Relaxed point defects in NiPt (P4/mmm)

Each is one defect in a periodic cell, named by the atoms that it adds and removes. Nearby atoms may have rearranged, and its site needn't be the most stable one. Unless it was free, the lattice is the bulk crystal's, which may come from another functional.

One interstitial H atom (HNi16Pt16, net moment 19.8 μB), relaxed in r2SCAN with the lattice free:
33
Lattice="-5.4462 -5.4162 0 -5.4462 5.4162 0 0 16.2487 -7.1972" pbc="T T T"
Ni -8.175 13.544 -7.176
Ni -2.713 13.544 -7.176
Ni -8.16 16.246 -7.176
Ni -2.728 16.246 -7.176
Ni -5.444 16.258 -7.174
Ni -5.444 18.948 -7.174
H -5.444 12.187 -6.39
Pt -6.809 9.473 -5.406
Pt -4.079 9.473 -5.406
Pt -6.809 14.901 -5.406
Pt -4.079 14.901 -5.406
Pt -9.543 12.187 -5.328
Pt -6.86 12.187 -5.289
Pt -4.028 12.187 -5.289
Pt -1.345 12.187 -5.328
Ni -5.444 2.713 -3.57
Ni -8.147 5.41 -3.565
Ni -5.444 5.413 -3.567
Ni -2.741 5.41 -3.565
Ni -8.147 8.132 -3.565
Ni -5.444 8.128 -3.567
Ni -2.741 8.132 -3.565
Ni -5.444 10.828 -3.57
Pt -9.526 4.069 -1.824
Pt -6.808 4.056 -1.824
Pt -4.08 4.056 -1.824
Pt -1.362 4.069 -1.824
Pt -6.806 1.354 -1.741
Pt -4.082 1.354 -1.741
Pt -6.808 6.771 -1.742
Pt -4.08 6.771 -1.742
Ni -5.444 -2.614 -0.016
Ni -5.444 5.323 -0.016
